Relaxed structures from a DFT study of these cases:
- bis(cyclopentadienyl)ruthenium adsorbed on a full inhibitor layer of acetylacetone (enol) (bound by Hacac → C5H7O2* + ½ H2; 2.7 per nm²) on bare Cu(111)
- the reaction RuCp2 → C10H9Ru* + H* (by C-H scission; RuCp2 = bis(cyclopentadienyl)ruthenium) at a full inhibitor layer of acetylacetone (enol) (bound by Hacac → C5H7O2* + ½ H2; 2.7 per nm²) on bare Cu(111)
- bis(cyclopentadienyl)ruthenium adsorbed on a full inhibitor layer of acetylacetone (enol) (bound by Hacac → C5H7O2* + ½ H2; 2.7 per nm²), less one molecule per cell, on bare Cu(111)
- the reaction RuCp2 → C10H9Ru* + H* (by C-H scission; RuCp2 = bis(cyclopentadienyl)ruthenium) at a full inhibitor layer of acetylacetone (enol) (bound by Hacac → C5H7O2* + ½ H2; 2.7 per nm²), less one molecule per cell, on bare Cu(111)

They can include metastable forms and reference structures, such as a clean host or a free molecule. Learned potentials proposed many of the starting structures, and made any amorphous part.

A slab (C20Cu108H28O8), relaxed in r2SCAN+rVV10 with the first 54 atoms held:
164
Lattice="13.0813 0 0 -6.5407 11.3288 0 0 0 25" pbc="T T F"
Cu 2.907 0 6
Cu 7.267 0 6
Cu 11.628 0 6
Cu 0.727 1.259 6
Cu 5.087 1.259 6
Cu 9.448 1.259 6
Cu -1.454 2.518 6
Cu 2.907 2.518 6
Cu 7.267 2.518 6
Cu 0.727 3.776 6
Cu 5.087 3.776 6
Cu 9.448 3.776 6
Cu -1.454 5.035 6
Cu 2.907 5.035 6
Cu 7.267 5.035 6
Cu -3.634 6.294 6
Cu 0.727 6.294 6
Cu 5.087 6.294 6
Cu -1.454 7.553 6
Cu 2.907 7.553 6
Cu 7.267 7.553 6
Cu -3.634 8.811 6
Cu 0.727 8.811 6
Cu 5.087 8.811 6
Cu -5.814 10.07 6
Cu -1.453 10.07 6
Cu 2.907 10.07 6
Cu 1.454 0 8.056
Cu 5.814 0 8.056
Cu 10.174 0 8.056
Cu -0.727 1.259 8.056
Cu 3.634 1.259 8.056
Cu 7.994 1.259 8.056
Cu 1.454 2.518 8.056
Cu 5.814 2.518 8.056
Cu 10.174 2.518 8.056
Cu -0.727 3.776 8.056
Cu 3.634 3.776 8.056
Cu 7.994 3.776 8.056
Cu -2.907 5.035 8.056
Cu 1.454 5.035 8.056
Cu 5.814 5.035 8.056
Cu -0.727 6.294 8.056
Cu 3.634 6.294 8.056
Cu 7.994 6.294 8.056
Cu -2.907 7.553 8.056
Cu 1.454 7.553 8.056
Cu 5.814 7.553 8.056
Cu -5.087 8.811 8.056
Cu -0.727 8.811 8.056
Cu 3.634 8.811 8.056
Cu -2.907 10.07 8.056
Cu 1.454 10.07 8.056
Cu 5.814 10.07 8.056
Cu 2.17 1.25 10.072
Cu 6.54 1.257 10.124
Cu 10.895 1.258 10.105
Cu -0.03 2.503 10.102
Cu 4.348 2.501 10.075
Cu 8.705 2.499 10.139
Cu 6.543 3.748 10.129
Cu 2.172 3.753 10.072
Cu 10.884 3.751 10.123
Cu 0.004 5.023 10.09
Cu 4.36 5.017 10.07
Cu 8.709 5.018 10.085
Cu -2.165 6.295 10.101
Cu 2.169 6.284 10.093
Cu 6.543 6.294 10.114
Cu -0.01 7.541 10.119
Cu 4.334 7.529 10.095
Cu 8.695 7.552 10.117
Cu -2.189 8.775 10.131
Cu 2.178 8.8 10.141
Cu 6.55 8.791 10.109
Cu -4.36 10.057 10.091
Cu 0.008 10.059 10.114
Cu 4.34 10.065 10.081
Cu -2.182 11.314 10.072
Cu 2.171 11.317 10.126
Cu 6.54 11.304 10.098
Cu 2.903 0.018 12.099
Cu 0.748 1.248 12.106
Cu 9.484 1.25 12.114
Cu 5.008 1.259 12.106
Cu 2.881 2.498 12.142
Cu 0.744 3.748 12.113
Cu 5.039 3.743 12.107
Cu 9.481 3.81 12.143
Cu -1.433 5.023 12.106
Cu 2.908 4.965 12.089
Cu 7.225 5.018 12.115
Cu 0.711 6.215 12.115
Cu 5.027 6.243 12.101
Cu -3.607 6.278 12.055
Cu -3.609 8.816 12.139
Cu 0.686 8.821 12.144
Cu 5.061 8.769 12.053
Cu -1.49 10.091 12.095
Cu 7.242 10.102 12.143
Cu 5.124 11.298 12.083
Cu -1.413 2.512 12.217
Cu 7.221 2.503 12.232
Cu 2.931 7.497 12.178
Cu 7.228 7.503 12.216
Cu 2.906 10.024 12.175
Cu 0.677 11.274 12.159
Cu -1.459 7.527 12.255
O 1.48 7.425 13.728
O -5.013 8.874 13.711
O 7.206 1.095 13.845
O 8.399 3.546 13.828
O 3.456 11.121 13.849
O 6.78 6.431 14.004
O 11.269 2.273 14.157
O -1.346 7.952 14.236
H 4.435 8.755 14.646
H 2.677 5.174 14.68
C 1.374 6.83 14.875
C 4.144 10.83 14.898
H 0.762 2.467 14.995
C -5.106 8.928 14.996
C 7.555 1.074 15.072
C 11.885 1.68 15.091
C 8.665 3.287 15.053
H 10.473 4.357 15.242
H 3.479 6.65 15.177
C 6.789 6.748 15.227
H 0.938 10.288 15.214
C 2.573 6.059 15.326
C -1.012 7.47 15.35
H -3.462 10.221 15.31
H -5.019 11.029 15.25
C 4.005 9.429 15.403
C 11.576 0.376 15.523
H 2.949 9.165 15.487
H 5.661 4.979 15.637
C -4.506 10.14 15.633
C 8.215 2.135 15.705
C -0.054 2.421 15.728
H 9.047 5.285 15.671
C 0.231 6.869 15.662
C 7.355 7.935 15.747
C 9.512 4.3 15.761
C 0.663 11.154 15.823
H -0.35 3.454 15.922
H -0.424 11.115 15.944
H -3.03 7.428 16.059
C 6.161 5.774 16.191
H 2.498 5.731 16.363
H 4.517 9.266 16.351
H 5.579 11.318 16.375
C -2.027 7.578 16.46
H 0.311 1.946 16.638
H 0.309 6.405 16.637
H 8.478 2.012 16.748
H -4.563 10.119 16.721
H 9.674 4.059 16.811
H 6.928 5.33 16.831
H 5.449 6.28 16.847
H 7.307 8.077 16.82
H 1.138 11.098 16.801
H -1.988 8.592 16.871
H -1.836 6.876 17.272

A slab (C30Cu108H38O8Ru), relaxed in r2SCAN+rVV10 with the first 54 atoms held:
185
Lattice="13.0813 0 0 -6.5407 11.3288 0 0 0 27.5" pbc="T T F"
Cu 2.907 0 6
Cu 7.267 0 6
Cu 11.628 0 6
Cu 0.727 1.259 6
Cu 5.087 1.259 6
Cu 9.448 1.259 6
Cu -1.454 2.518 6
Cu 2.907 2.518 6
Cu 7.267 2.518 6
Cu 0.727 3.776 6
Cu 5.087 3.776 6
Cu 9.448 3.776 6
Cu -1.454 5.035 6
Cu 2.907 5.035 6
Cu 7.267 5.035 6
Cu -3.634 6.294 6
Cu 0.727 6.294 6
Cu 5.087 6.294 6
Cu -1.454 7.553 6
Cu 2.907 7.553 6
Cu 7.267 7.553 6
Cu -3.634 8.811 6
Cu 0.727 8.811 6
Cu 5.087 8.811 6
Cu -5.814 10.07 6
Cu -1.453 10.07 6
Cu 2.907 10.07 6
Cu 1.454 0 8.055
Cu 5.814 0 8.055
Cu 10.174 0 8.055
Cu -0.727 1.259 8.055
Cu 3.634 1.259 8.055
Cu 7.994 1.259 8.055
Cu 1.454 2.518 8.055
Cu 5.814 2.518 8.055
Cu 10.174 2.518 8.055
Cu -0.727 3.776 8.055
Cu 3.634 3.776 8.055
Cu 7.994 3.776 8.055
Cu -2.907 5.035 8.055
Cu 1.454 5.035 8.055
Cu 5.814 5.035 8.055
Cu -0.727 6.294 8.055
Cu 3.634 6.294 8.055
Cu 7.994 6.294 8.055
Cu -2.907 7.553 8.055
Cu 1.454 7.553 8.055
Cu 5.814 7.553 8.055
Cu -5.087 8.811 8.055
Cu -0.727 8.811 8.055
Cu 3.634 8.811 8.055
Cu -2.907 10.07 8.055
Cu 1.454 10.07 8.055
Cu 5.814 10.07 8.055
Cu 2.178 1.234 10.06
Cu 6.509 1.23 10.116
Cu 10.903 1.256 10.122
Cu -0.014 2.509 10.103
Cu 4.366 2.507 10.116
Cu 8.716 2.52 10.097
Cu 2.16 3.783 10.119
Cu 6.513 3.764 10.096
Cu 10.904 3.754 10.129
Cu -0.002 5.029 10.142
Cu 4.338 5.017 10.113
Cu 8.73 5.026 10.088
Cu -2.189 6.288 10.119
Cu 2.178 6.27 10.113
Cu 6.544 6.28 10.064
Cu -0.026 7.52 10.134
Cu 4.361 7.541 10.059
Cu -4.35 7.551 10.144
Cu 2.168 8.794 10.055
Cu 6.541 8.796 10.072
Cu -4.342 10.033 10.127
Cu -0.02 10.057 10.074
Cu 4.36 10.071 10.09
Cu -2.185 11.315 10.09
Cu 2.168 11.316 10.08
Cu 6.517 11.31 10.088
Cu -2.196 8.791 10.203
Cu 2.856 2.479 12.049
Cu 2.95 7.588 12.05
Cu 0.752 1.18 12.064
Cu 9.389 1.231 12.096
Cu 7.237 2.503 12.104
Cu 9.384 3.704 12.141
Cu -1.416 5.04 12.11
Cu 7.234 5.028 12.082
Cu 5.101 6.325 12.068
Cu 9.388 6.31 12.137
Cu 7.228 7.532 12.106
Cu 0.755 8.809 12.06
Cu 5.089 8.792 12.113
Cu 2.902 10.039 12.084
Cu 7.236 10.042 12.097
Cu -1.41 10.087 12.136
Cu -3.65 11.315 12.108
Cu 0.753 11.299 12.125
Cu 5.033 1.268 12.194
Cu 11.622 2.439 12.19
Cu 0.726 3.729 12.167
Cu 5.103 3.778 12.187
Cu 2.917 5.018 12.206
Cu 0.76 6.316 12.194
Cu 5.074 11.267 12.173
Cu -1.45 7.529 12.251
Cu -3.698 8.795 12.355
O 10.2 4.915 13.608
O -0.361 3.089 13.893
O 11.05 0.796 13.988
O 4.066 4.41 13.963
O 1.806 6.027 13.969
C 4.489 0.213 14.137
C -1.059 10.511 14.212
O -1.305 7.292 14.298
H -3.108 11.314 14.251
H 6.845 8.125 14.398
O -3.688 9.046 14.396
H -1.323 9.469 14.356
C 5.092 1.436 14.583
H 4.587 2.386 14.663
H 2.517 8.778 14.731
C 0.148 11.111 14.717
H 6.499 4.889 14.835
H 1.114 10.629 14.77
C 6.471 1.191 14.862
H 7.245 1.944 14.913
H 9.919 2.677 14.946
H 2.051 3.402 14.93
C 10.213 4.778 14.903
C 2.448 6.676 14.857
H 7.972 6.893 14.947
C 11.729 0.542 15.041
C 0.096 2.579 14.977
C 4.406 5.144 14.959
H 0.888 8.13 14.972
H 5.046 9.757 15.018
H 8.454 3.633 15.113
C 7.516 7.847 15.227
C 1.93 8.021 15.268
C 9.503 3.572 15.421
C 3.653 6.222 15.425
C -1.586 6.874 15.445
C -4.479 8.874 15.369
C -0.364 1.387 15.557
C 1.214 3.325 15.632
C 5.718 4.811 15.602
C 4.881 10.573 15.732
H 0.894 4.352 15.828
C -2.287 5.679 15.764
H 5.703 3.772 15.941
H 3.82 10.546 15.996
H 6.924 7.72 16.133
H 4.074 6.814 16.228
H 2.052 8.199 16.339
H 5.96 5.465 16.438
H -0.767 8.658 16.356
H 0.138 1.064 16.459
H 9.564 3.485 16.505
O -2.313 10.59 16.528
H 1.547 2.853 16.556
C -1.134 7.678 16.644
C -4.44 9.597 16.584
H 5.489 10.411 16.621
Ru 5.977 0.435 16.833
H -2.387 5.462 16.82
H 8.776 1.025 16.971
C -3.456 10.481 17.059
H -0.347 7.129 17.171
H -5.294 9.456 17.234
H -1.967 7.808 17.338
C 7.897 0.91 17.591
H 7.037 2.978 17.65
C 6.97 1.941 17.943
H 2.99 1.039 18.03
H 1.364 10.049 18.108
C 0.894 11.017 18.192
C -3.776 11.324 18.268
H -4.817 11.234 18.574
C 5.958 1.37 18.793
C -0.28 11.316 18.949
H -3.133 11.046 19.106
H 5.133 1.9 19.243
H -0.866 10.592 19.495

A slab (C25Cu108H31O6Ru), relaxed in r2SCAN+rVV10 with the first 54 atoms held:
171
Lattice="13.0813 0 0 -6.5407 11.3288 0 0 0 27.5" pbc="T T F"
Cu 2.907 0 6
Cu 7.267 0 6
Cu 11.628 0 6
Cu 0.727 1.259 6
Cu 5.087 1.259 6
Cu 9.448 1.259 6
Cu -1.454 2.518 6
Cu 2.907 2.518 6
Cu 7.267 2.518 6
Cu 0.727 3.776 6
Cu 5.087 3.776 6
Cu 9.448 3.776 6
Cu -1.454 5.035 6
Cu 2.907 5.035 6
Cu 7.267 5.035 6
Cu -3.634 6.294 6
Cu 0.727 6.294 6
Cu 5.087 6.294 6
Cu -1.454 7.553 6
Cu 2.907 7.553 6
Cu 7.267 7.553 6
Cu -3.634 8.811 6
Cu 0.727 8.811 6
Cu 5.087 8.811 6
Cu -5.814 10.07 6
Cu -1.453 10.07 6
Cu 2.907 10.07 6
Cu 1.454 0 8.055
Cu 5.814 0 8.055
Cu 10.174 0 8.055
Cu -0.727 1.259 8.055
Cu 3.634 1.259 8.055
Cu 7.994 1.259 8.055
Cu 1.454 2.518 8.055
Cu 5.814 2.518 8.055
Cu 10.174 2.518 8.055
Cu -0.727 3.776 8.055
Cu 3.634 3.776 8.055
Cu 7.994 3.776 8.055
Cu -2.907 5.035 8.055
Cu 1.454 5.035 8.055
Cu 5.814 5.035 8.055
Cu -0.727 6.294 8.055
Cu 3.634 6.294 8.055
Cu 7.994 6.294 8.055
Cu -2.907 7.553 8.055
Cu 1.454 7.553 8.055
Cu 5.814 7.553 8.055
Cu -5.087 8.811 8.055
Cu -0.727 8.811 8.055
Cu 3.634 8.811 8.055
Cu -2.907 10.07 8.055
Cu 1.454 10.07 8.055
Cu 5.814 10.07 8.055
Cu 8.722 0.002 10.112
Cu 2.175 1.254 10.069
Cu 6.537 1.25 10.101
Cu 10.892 1.26 10.126
Cu -0.023 2.513 10.129
Cu 4.353 2.501 10.076
Cu 8.716 2.506 10.142
Cu 2.155 3.76 10.116
Cu 6.535 3.757 10.094
Cu 10.887 3.754 10.133
Cu 0.002 5.012 10.113
Cu 4.358 5.022 10.076
Cu 8.708 5.018 10.105
Cu -2.196 6.277 10.074
Cu 2.186 6.28 10.093
Cu 6.548 6.293 10.128
Cu 0.009 7.537 10.076
Cu 4.355 7.54 10.081
Cu -2.206 8.81 10.125
Cu 2.172 8.798 10.086
Cu 6.537 8.786 10.099
Cu -4.363 10.041 10.105
Cu -0.031 10.047 10.114
Cu 4.349 10.055 10.074
Cu -2.184 11.301 10.1
Cu 6.53 11.322 10.062
Cu 8.715 7.546 10.158
Cu -1.409 7.529 12.042
Cu 2.877 0.018 12.086
Cu 0.741 1.202 12.086
Cu 5.046 1.236 12.116
Cu 7.177 2.411 12.148
Cu 2.906 2.488 12.129
Cu 5.023 3.754 12.102
Cu 9.463 3.773 12.146
Cu 2.914 5.014 12.124
Cu -1.413 5.056 12.093
Cu 7.192 5.051 12.117
Cu -3.623 6.289 12.12
Cu 0.759 6.289 12.121
Cu 5.05 6.274 12.127
Cu 2.922 7.534 12.121
Cu 0.744 8.796 12.121
Cu 5.058 8.789 12.117
Cu 2.906 10.023 12.119
Cu 7.238 10.077 12.081
Cu 0.712 11.281 12.129
Cu 5.103 11.253 12.083
Cu 9.424 1.164 12.201
Cu 11.65 2.475 12.201
Cu 0.773 3.754 12.216
Cu 7.206 7.544 12.23
Cu -3.636 8.81 12.22
Cu -1.441 10.073 12.226
O 7.862 3.634 13.607
O 10.405 1.934 13.885
O 10.019 5.291 13.862
O -0.283 3.349 13.98
O 8.222 8.086 13.978
O -2.442 9.424 13.982
H 0.285 5.542 14.668
H 4.555 0.588 14.847
H -0.672 8.081 14.785
H 5.885 9.221 14.788
C 7.784 3.726 14.893
C 0.864 6.437 14.851
C 0.356 7.777 14.919
H 3.459 10.809 14.852
C 10.853 1.403 14.962
C -0.07 2.649 15.028
H 2.046 2.625 14.954
C 7.951 8.846 14.968
C -2.944 10.039 14.989
H 5.742 3.227 15.142
C 9.662 5.332 15.086
H 2.954 5.649 15.072
C 2.277 6.491 15.084
H 6.831 1.863 15.221
C 1.454 8.65 15.189
C 2.64 7.858 15.289
H 1.395 9.724 15.276
C -1.003 1.739 15.548
C 6.715 2.905 15.534
H 3.639 8.226 15.467
C 6.562 8.761 15.524
C -4.216 9.768 15.505
C 10.012 0.319 15.561
C 8.617 4.559 15.626
H -2.713 7.265 15.557
H 6.265 7.714 15.615
C -2.1 11.119 15.594
H 8.98 0.666 15.654
C 1.261 2.819 15.697
H -1.099 10.729 15.796
H 1.378 3.857 16.025
H -1.602 5.977 16.001
C -2.658 6.258 15.98
H -4.543 10.354 16.355
H 4.01 0.206 16.505
H 12.353 1.209 16.451
H 1.391 2.153 16.549
H 6.454 9.276 16.478
H 3.839 11.303 16.527
H 6.72 2.977 16.62
H 8.449 4.622 16.693
Ru 1.233 7.242 16.842
H -3.048 6.27 16.997
H -0.35 5.196 18.205
H -1.22 7.749 18.342
C 0.26 6.066 18.399
C -0.202 7.416 18.474
H 2.312 5.2 18.637
C 1.67 6.068 18.626
C 0.924 8.252 18.749
C 2.081 7.419 18.843
H 0.904 9.325 18.868
H 3.088 7.751 19.044

A slab (C25Cu108H31O6Ru), relaxed in r2SCAN+rVV10 with the first 54 atoms held:
171
Lattice="13.0813 0 0 -6.5407 11.3288 0 0 0 27.5" pbc="T T F"
Cu 2.907 0 6
Cu 7.267 0 6
Cu 11.628 0 6
Cu 0.727 1.259 6
Cu 5.087 1.259 6
Cu 9.448 1.259 6
Cu -1.454 2.518 6
Cu 2.907 2.518 6
Cu 7.267 2.518 6
Cu 0.727 3.776 6
Cu 5.087 3.776 6
Cu 9.448 3.776 6
Cu -1.454 5.035 6
Cu 2.907 5.035 6
Cu 7.267 5.035 6
Cu -3.634 6.294 6
Cu 0.727 6.294 6
Cu 5.087 6.294 6
Cu -1.454 7.553 6
Cu 2.907 7.553 6
Cu 7.267 7.553 6
Cu -3.634 8.811 6
Cu 0.727 8.811 6
Cu 5.087 8.811 6
Cu -5.814 10.07 6
Cu -1.453 10.07 6
Cu 2.907 10.07 6
Cu 1.454 0 8.055
Cu 5.814 0 8.055
Cu 10.174 0 8.055
Cu -0.727 1.259 8.055
Cu 3.634 1.259 8.055
Cu 7.994 1.259 8.055
Cu 1.454 2.518 8.055
Cu 5.814 2.518 8.055
Cu 10.174 2.518 8.055
Cu -0.727 3.776 8.055
Cu 3.634 3.776 8.055
Cu 7.994 3.776 8.055
Cu -2.907 5.035 8.055
Cu 1.454 5.035 8.055
Cu 5.814 5.035 8.055
Cu -0.727 6.294 8.055
Cu 3.634 6.294 8.055
Cu 7.994 6.294 8.055
Cu -2.907 7.553 8.055
Cu 1.454 7.553 8.055
Cu 5.814 7.553 8.055
Cu -5.087 8.811 8.055
Cu -0.727 8.811 8.055
Cu 3.634 8.811 8.055
Cu -2.907 10.07 8.055
Cu 1.454 10.07 8.055
Cu 5.814 10.07 8.055
Cu 2.178 1.253 10.066
Cu 6.542 1.253 10.114
Cu 10.892 1.263 10.126
Cu -0.018 2.514 10.125
Cu 4.355 2.499 10.077
Cu 8.715 2.499 10.142
Cu 2.154 3.762 10.121
Cu 6.54 3.757 10.103
Cu 10.895 3.759 10.136
Cu -0.007 5.01 10.126
Cu 4.356 5.019 10.081
Cu 8.708 5.018 10.094
Cu -2.191 6.279 10.079
Cu 2.187 6.277 10.084
Cu 6.547 6.294 10.134
Cu 0.007 7.537 10.074
Cu 4.351 7.538 10.082
Cu 8.71 7.554 10.149
Cu -2.201 8.804 10.125
Cu 2.171 8.795 10.079
Cu 6.533 8.785 10.102
Cu -4.362 10.043 10.101
Cu -0.028 10.045 10.118
Cu 4.346 10.053 10.072
Cu -2.179 11.299 10.103
Cu 2.181 11.325 10.111
Cu 6.53 11.322 10.059
Cu 2.882 0.021 12.086
Cu 0.747 1.199 12.075
Cu 5.056 1.238 12.123
Cu 2.907 2.49 12.122
Cu 9.433 3.737 12.113
Cu 5.034 3.752 12.099
Cu 2.906 5.02 12.139
Cu 7.201 5.047 12.125
Cu -1.391 5.074 12.136
Cu 0.767 6.292 12.12
Cu 5.046 6.275 12.125
Cu 9.435 6.312 12.09
Cu -1.388 7.536 12.06
Cu 2.909 7.525 12.129
Cu 0.752 8.781 12.132
Cu 5.051 8.782 12.118
Cu 2.9 10.005 12.117
Cu 7.24 10.077 12.079
Cu 5.104 11.244 12.072
Cu 0.714 11.276 12.134
Cu 9.425 1.15 12.198
Cu 7.19 2.426 12.186
Cu 11.641 2.453 12.192
Cu 0.772 3.762 12.237
Cu 7.205 7.55 12.242
Cu -3.64 8.813 12.206
Cu -1.426 10.071 12.231
O -2.905 5.075 13.619
O 7.883 3.61 13.718
O 10.306 1.738 13.945
O -0.37 3.143 13.919
O -2.497 9.379 13.91
O 8.143 8.037 14.022
H 3.913 3.763 14.678
H 5.753 5.717 14.651
H 3.597 10.484 14.728
H 4.537 0.543 14.849
H 5.908 9.518 14.767
C 10.833 1.133 14.941
H 1.964 2.118 14.896
C 10.102 5.039 14.912
H 1.303 6.219 14.865
H 3.131 8.166 14.856
C -0.12 2.434 14.959
C 8.164 3.501 14.965
C 7.897 8.861 14.965
C -2.952 9.98 14.952
H 7.451 1.532 15.164
H -0.946 5.437 15.328
H -1.978 6.859 15.316
C 12.071 1.494 15.491
C 5.364 5.233 15.539
H 6.037 7.933 15.515
C 6.494 8.923 15.485
C -4.222 9.747 15.486
C 3.563 11.277 15.49
H 9.048 0.179 15.638
C 1.235 2.592 15.569
H 1.51 3.648 15.634
C 4.385 4.191 15.553
C 9.147 4.287 15.586
C -1.928 5.811 15.633
H -1.049 10.632 15.649
C -2.063 11.027 15.55
C 7.401 2.471 15.725
C 1.76 6.647 15.748
C 2.736 7.689 15.743
H 6.346 2.755 15.757
H -4.517 10.354 16.333
H 12.408 0.934 16.354
H 4 10.903 16.414
H 4.117 0.057 16.514
H 6.43 9.404 16.462
H 1.304 2.124 16.551
Ru 3.608 5.902 16.636
H 7.771 2.331 16.74
H 9.234 4.219 16.662
H -2.028 5.75 16.716
C 4.161 3.817 16.916
C 5.742 5.502 16.889
C 1.514 6.278 17.107
C 3.093 7.966 17.098
H 6.469 6.234 17.208
H 3.484 3.051 17.261
H 0.825 5.518 17.444
H 3.81 8.701 17.429
C 4.998 4.629 17.741
C 2.337 7.094 17.943
H 5.059 4.589 18.818
H 2.378 7.061 19.021

A slab (C15Cu108H21O6), relaxed in r2SCAN+rVV10 with the first 54 atoms held:
150
Lattice="13.0813 0 0 -6.5407 11.3288 0 0 0 25" pbc="T T F"
Cu 2.907 0 6
Cu 7.267 0 6
Cu 11.628 0 6
Cu 0.727 1.259 6
Cu 5.087 1.259 6
Cu 9.448 1.259 6
Cu -1.454 2.518 6
Cu 2.907 2.518 6
Cu 7.267 2.518 6
Cu 0.727 3.776 6
Cu 5.087 3.776 6
Cu 9.448 3.776 6
Cu -1.454 5.035 6
Cu 2.907 5.035 6
Cu 7.267 5.035 6
Cu -3.634 6.294 6
Cu 0.727 6.294 6
Cu 5.087 6.294 6
Cu -1.454 7.553 6
Cu 2.907 7.553 6
Cu 7.267 7.553 6
Cu -3.634 8.811 6
Cu 0.727 8.811 6
Cu 5.087 8.811 6
Cu -5.814 10.07 6
Cu -1.453 10.07 6
Cu 2.907 10.07 6
Cu 1.454 0 8.056
Cu 5.814 0 8.056
Cu 10.174 0 8.056
Cu -0.727 1.259 8.056
Cu 3.634 1.259 8.056
Cu 7.994 1.259 8.056
Cu 1.454 2.518 8.056
Cu 5.814 2.518 8.056
Cu 10.174 2.518 8.056
Cu -0.727 3.776 8.056
Cu 3.634 3.776 8.056
Cu 7.994 3.776 8.056
Cu -2.907 5.035 8.056
Cu 1.454 5.035 8.056
Cu 5.814 5.035 8.056
Cu -0.727 6.294 8.056
Cu 3.634 6.294 8.056
Cu 7.994 6.294 8.056
Cu -2.907 7.553 8.056
Cu 1.454 7.553 8.056
Cu 5.814 7.553 8.056
Cu -5.087 8.811 8.056
Cu -0.727 8.811 8.056
Cu 3.634 8.811 8.056
Cu -2.907 10.07 8.056
Cu 1.454 10.07 8.056
Cu 5.814 10.07 8.056
Cu 6.54 1.25 10.109
Cu 2.178 1.256 10.068
Cu 10.892 1.262 10.126
Cu -0.018 2.515 10.128
Cu 4.354 2.501 10.078
Cu 8.713 2.501 10.138
Cu 2.156 3.763 10.121
Cu 6.534 3.755 10.099
Cu 10.895 3.76 10.138
Cu -0.003 5.012 10.126
Cu 4.356 5.021 10.081
Cu 8.705 5.015 10.092
Cu -2.188 6.28 10.076
Cu 2.189 6.278 10.087
Cu 6.542 6.292 10.129
Cu 0.009 7.537 10.073
Cu 4.349 7.539 10.086
Cu 8.71 7.551 10.137
Cu -2.202 8.807 10.125
Cu 2.174 8.795 10.082
Cu 6.531 8.787 10.103
Cu -4.364 10.044 10.104
Cu -0.026 10.046 10.116
Cu 4.345 10.053 10.076
Cu -2.18 11.299 10.103
Cu 2.182 11.325 10.113
Cu 6.529 11.322 10.062
Cu 2.882 0.017 12.088
Cu 0.748 1.195 12.077
Cu 5.053 1.24 12.124
Cu 2.908 2.489 12.127
Cu 9.438 3.739 12.115
Cu 5.022 3.756 12.108
Cu 2.909 5.024 12.143
Cu -1.383 5.077 12.133
Cu 7.188 5.051 12.12
Cu -3.64 6.303 12.074
Cu 0.772 6.298 12.125
Cu 5.041 6.275 12.134
Cu -1.385 7.54 12.058
Cu 2.908 7.53 12.142
Cu 0.755 8.786 12.128
Cu 5.053 8.782 12.126
Cu 2.902 10.011 12.125
Cu 7.237 10.073 12.088
Cu 5.101 11.244 12.081
Cu 0.715 11.282 12.135
Cu 9.418 1.158 12.2
Cu 7.182 2.427 12.173
Cu 11.647 2.452 12.191
Cu 0.78 3.764 12.228
Cu 7.201 7.543 12.221
Cu -3.639 8.812 12.2
Cu -1.426 10.077 12.226
O -2.859 5.086 13.633
O 7.883 3.716 13.655
O 10.338 1.861 13.903
O -0.32 3.184 13.908
O 8.305 7.95 13.938
O -2.41 9.359 13.92
H 4.479 0.517 14.895
H 1.981 2.148 14.886
C 7.972 3.821 14.936
C 10.075 5.135 14.912
H 5.973 8.942 14.915
H 3.374 10.712 14.881
C 10.794 1.304 14.962
C -0.099 2.494 14.965
C 8.059 8.634 14.991
C -2.878 9.9 14.984
H -1.978 6.925 15.333
H 6.859 2.083 15.407
H 5.931 3.566 15.432
H -0.971 5.486 15.373
C 12.042 1.615 15.519
C -4.11 9.544 15.548
C 9.946 0.234 15.575
C 1.264 2.621 15.571
H 1.545 3.675 15.632
C 8.994 4.534 15.566
H 6.439 7.413 15.639
C 6.699 8.472 15.593
C -2.055 10.994 15.59
H 8.918 0.589 15.673
C 6.898 3.134 15.712
C -1.952 5.878 15.657
H -1.016 10.668 15.67
H 12.33 1.086 16.418
H -4.414 10.065 16.446
H 1.337 2.148 16.549
H 3.781 11.225 16.54
H 8.969 4.595 16.646
H 6.614 8.929 16.578
H -2.428 11.317 16.561
H -2.081 5.827 16.737
H 7.038 3.206 16.789
